Relaxed crystal structures

Na6Mg(SO4)4 (P21/c), relaxed in r2SCAN+rVV10:
{"group": "P2_1/c", "cell": {"a": 9.586, "b": 9.138, "c": 8.035, "beta": 112.91}, "sites": [["Na", "4e", 0.1165, 0.1342, 0.6842], ["Na", "4e", 0.3137, 0.5144, 0.9625], ["Na", "4e", 0.4391, 0.6525, 0.5939], ["Mg", "2a", 0, 0, 0], ["S", "4e", 0.1429, 0.6958, 0.2212], ["S", "4e", 0.3406, 0.1491, 0.1507], ["O", "4e", 0.0287, 0.6844, 0.6563], ["O", "4e", 0.1046, 0.6045, 0.3494], ["O", "4e", 0.1343, 0.6039, 0.0662], ["O", "4e", 0.1983, 0.0977, 0.1683], ["O", "4e", 0.2954, 0.74, 0.8102], ["O", "4e", 0.3361, 0.1898, 0.6376], ["O", "4e", 0.355, 0.0846, 0.9909], ["O", "4e", 0.4676, 0.1023, 0.3178]]}

MgSO4 (R-3), relaxed in r2SCAN+rVV10:
{"group": "R-3", "cell": {"a": 4.825, "c": 20.309}, "sites": [["Mg", "6c", 0, 0, 0.3313], ["S", "6c", 0, 0, 0.085], ["O", "6c", 0, 0, 0.1544], ["O", "18f", 0.2886, -0.0047, 0.0564]]}

Mg38O38S3 (P2), relaxed in r2SCAN+rVV10:
{"group": "P2", "cell": {"a": 4.185, "b": 4.178, "c": 44.749, "beta": 89.93}, "sites": [["O", "1a", 0, 0, 0], ["O", "1c", 0.5, 0.5, 0], ["Mg", "1a", 0, 0.5, 0], ["Mg", "1c", 0.5, 0, 0], ["Mg", "2e", -0.0006, 0, 0.047], ["Mg", "2e", 0.4994, 0.5, 0.047], ["O", "2e", -0.0006, 0.5, 0.047], ["O", "2e", 0.4994, 0, 0.047], ["O", "2e", -0.0012, 0, 0.0939], ["O", "2e", 0.4988, 0.5, 0.0939], ["Mg", "2e", -0.0012, 0.5, 0.0939], ["Mg", "2e", 0.4988, 0, 0.0939], ["Mg", "2e", -0.0019, 0, 0.1409], ["Mg", "2e", 0.4981, 0.5, 0.1409], ["O", "2e", -0.0019, 0.5, 0.1409], ["O", "2e", 0.4981, 0, 0.1409], ["O", "2e", -0.0025, 0, 0.1879], ["O", "2e", 0.4975, 0.5, 0.1879], ["Mg", "2e", -0.0025, 0.5, 0.1879], ["Mg", "2e", 0.4975, 0, 0.1879], ["Mg", "2e", -0.0031, 0, 0.2349], ["Mg", "2e", 0.4969, 0.5, 0.2349], ["O", "2e", -0.0031, 0.5, 0.2349], ["O", "2e", 0.4969, 0, 0.2349], ["O", "2e", -0.0038, 0, 0.2818], ["O", "2e", 0.4962, 0.4999, 0.2818], ["Mg", "2e", -0.0038, 0.5, 0.2818], ["Mg", "2e", 0.4962, -0.0001, 0.2818], ["Mg", "2e", -0.0045, 0.0001, 0.3288], ["Mg", "2e", 0.4956, 0.4999, 0.3288], ["O", "2e", -0.0044, 0.5, 0.3288], ["O", "2e", 0.4955, -0.0001, 0.3288], ["O", "2e", -0.0051, 0.0002, 0.3757], ["O", "2e", 0.4949, 0.4997, 0.3757], ["Mg", "2e", -0.005, 0.5003, 0.3759], ["Mg", "2e", 0.4948, -0.0003, 0.3758], ["Mg", "2e", -0.0068, 0.0017, 0.4226], ["Mg", "2e", 0.495, 0.4993, 0.4224], ["O", "2e", -0.0057, 0.5005, 0.423], ["O", "2e", 0.495, -0.001, 0.4233], ["S", "2e", 0.1673, 0.9142, 0.4828], ["S", "1d", 0.5, 0.2271, 0.5]]}

Mg6O6S (P2), relaxed in r2SCAN+rVV10:
{"group": "P2", "cell": {"a": 4.175, "b": 4.159, "c": 23.791, "beta": 89.8}, "sites": [["Mg", "1a", 0, 0, 0], ["Mg", "1c", 0.5, 0.5, 0], ["O", "1a", 0, 0.5, 0], ["O", "1c", 0.5, 0, 0], ["O", "2e", -0.0018, 0, 0.0885], ["O", "2e", 0.4982, 0.5, 0.0885], ["Mg", "2e", -0.0018, 0.5, 0.0885], ["Mg", "2e", 0.4982, 0, 0.0885], ["Mg", "2e", -0.0036, 0.0001, 0.177], ["Mg", "2e", 0.4965, 0.5, 0.177], ["O", "2e", -0.0035, 0.5001, 0.1771], ["O", "2e", 0.4965, 0, 0.1771], ["O", "2e", -0.0053, 0.0004, 0.2655], ["O", "2e", 0.4948, 0.4998, 0.2655], ["Mg", "2e", -0.0052, 0.5004, 0.2658], ["Mg", "2e", 0.4946, -0.0002, 0.2656], ["Mg", "2e", -0.0079, 0.0019, 0.3538], ["Mg", "2e", 0.4938, 0.4996, 0.3535], ["O", "2e", -0.0069, 0.5008, 0.3546], ["O", "2e", 0.4938, -0.0007, 0.3552], ["S", "2e", 0.1671, 0.912, 0.4675], ["S", "1d", 0.5, 0.2256, 0.5]]}

Mg4(SO2)(SO4)4 (P21/m), relaxed in r2SCAN+rVV10:
{"group": "P2_1/m", "cell": {"a": 5.162, "b": 6.4, "c": 18.729, "beta": 93.6}, "sites": [["Mg", "4f", 0.2739, 0.0006, 0.1052], ["Mg", "4f", 0.8206, -0.0052, 0.3131], ["S", "2e", 0.7598, 0.25, 0.0432], ["S", "2e", 0.7878, 0.75, 0.1654], ["S", "2e", 0.3078, 0.25, 0.2542], ["S", "2e", 0.34, 0.75, 0.3782], ["S", "2e", 0.8957, 0.25, 0.4654], ["O", "4f", 0.7501, 0.0599, 0.0005], ["O", "2e", 0.0059, 0.25, 0.0904], ["O", "2e", 0.5353, 0.25, 0.0904], ["O", "2e", 0.0127, 0.75, 0.1185], ["O", "2e", 0.5414, 0.75, 0.1186], ["O", "4f", 0.7976, 0.5595, 0.2079], ["O", "4f", 0.2977, 0.0602, 0.2113], ["O", "2e", 0.555, 0.25, 0.3011], ["O", "2e", 0.082, 0.25, 0.3013], ["O", "2e", 0.5635, 0.75, 0.3286], ["O", "2e", 0.0888, 0.75, 0.3304], ["O", "4f", 0.3516, 0.5591, 0.4198], ["O", "4f", 0.8508, 0.0607, 0.424]]}

Mg4(SO2)(SO4)4 (P-1), relaxed in r2SCAN+rVV10:
{"group": "P-1", "cell": {"a": 5.166, "b": 6.462, "c": 18.4, "alpha": 91.44, "beta": 93.01, "gamma": 89.65}, "sites": [["Mg", "2i", 0.2699, 0.0073, 0.1071], ["Mg", "2i", 0.2698, 0.5071, 0.1064], ["Mg", "2i", 0.8037, 0.0179, 0.3202], ["Mg", "2i", 0.8086, 0.5212, 0.3203], ["S", "2i", 0.7581, 0.2526, 0.0438], ["S", "2i", 0.7817, 0.7613, 0.1697], ["S", "2i", 0.2969, 0.2686, 0.2571], ["S", "2i", 0.3241, 0.8088, 0.3849], ["S", "2i", 0.926, 0.2611, 0.4694], ["O", "2i", 0.7503, 0.0617, 0], ["O", "2i", 0.7498, 0.4384, 0.0005], ["O", "2i", 0.0024, 0.2554, 0.0915], ["O", "2i", 0.5316, 0.2561, 0.0915], ["O", "2i", 0.008, 0.758, 0.1219], ["O", "2i", 0.5374, 0.7589, 0.122], ["O", "2i", 0.7897, 0.5764, 0.2133], ["O", "2i", 0.7902, 0.9525, 0.2135], ["O", "2i", 0.2917, 0.0757, 0.2143], ["O", "2i", 0.288, 0.4526, 0.213], ["O", "2i", 0.5418, 0.2741, 0.3048], ["O", "2i", 0.0675, 0.2723, 0.3039], ["O", "2i", 0.5496, 0.7646, 0.3377], ["O", "2i", 0.0762, 0.7655, 0.3396], ["O", "2i", 0.3475, 0.6624, 0.4459], ["O", "2i", 0.3265, 1.022, 0.4084], ["O", "2i", 0.823, 0.0764, 0.4313], ["O", "2i", 0.8613, 0.4464, 0.428]]}

Mg8O8S3 (P-4), relaxed in r2SCAN+rVV10:
{"group": "P-4", "cell": {"a": 4.187, "c": 25.152}, "sites": [["O", "4h", 0.25, 0.25, 0.0417], ["Mg", "4h", 0.25, 0.75, 0.0418], ["Mg", "4h", 0.2501, 0.2499, 0.1252], ["O", "4h", 0.2499, 0.7499, 0.1253], ["O", "4h", 0.2504, 0.2496, 0.2087], ["Mg", "4h", 0.2495, 0.7497, 0.2089], ["Mg", "4h", 0.2516, 0.2495, 0.2917], ["O", "4h", 0.2489, 0.7485, 0.2931], ["S", "4h", 0.1676, 0.1754, 0.407], ["S", "2g", 0, 0.5, 0.541]]}

Mg10O10S (P2), relaxed in r2SCAN+rVV10:
{"group": "P2", "cell": {"a": 4.182, "b": 4.173, "c": 36.351, "beta": 89.93}, "sites": [["O", "1a", 0, 0, 0], ["O", "1c", 0.5, 0.5, 0], ["Mg", "1a", 0, 0.5, 0], ["Mg", "1c", 0.5, 0, 0], ["Mg", "2e", -0.0006, 0, 0.0579], ["Mg", "2e", 0.4994, 0.5, 0.0579], ["O", "2e", -0.0006, 0.5, 0.0579], ["O", "2e", 0.4994, 0, 0.0579], ["O", "2e", -0.0012, 0, 0.1158], ["O", "2e", 0.4988, 0.5, 0.1158], ["Mg", "2e", -0.0012, 0.5, 0.1158], ["Mg", "2e", 0.4988, 0, 0.1158], ["Mg", "2e", -0.0018, 0, 0.1736], ["Mg", "2e", 0.4982, 0.5, 0.1736], ["O", "2e", -0.0018, 0.5, 0.1736], ["O", "2e", 0.4982, 0, 0.1736], ["O", "2e", -0.0025, 0, 0.2315], ["O", "2e", 0.4976, 0.5, 0.2315], ["Mg", "2e", -0.0024, 0.5, 0.2315], ["Mg", "2e", 0.4975, 0, 0.2315], ["Mg", "2e", -0.0031, 0.0001, 0.2893], ["Mg", "2e", 0.497, 0.5, 0.2893], ["O", "2e", -0.0031, 0.5001, 0.2893], ["O", "2e", 0.4969, 0, 0.2893], ["O", "2e", -0.0037, 0.0004, 0.3471], ["O", "2e", 0.4964, 0.4998, 0.3471], ["Mg", "2e", -0.0036, 0.5004, 0.3473], ["Mg", "2e", 0.4962, -0.0002, 0.3472], ["Mg", "2e", -0.0054, 0.002, 0.4048], ["Mg", "2e", 0.4965, 0.4995, 0.4046], ["O", "2e", -0.0042, 0.5007, 0.4053], ["O", "2e", 0.4965, -0.0008, 0.4057], ["S", "2e", 0.1673, 0.9147, 0.4789], ["S", "1d", 0.5, 0.2283, 0.5]]}
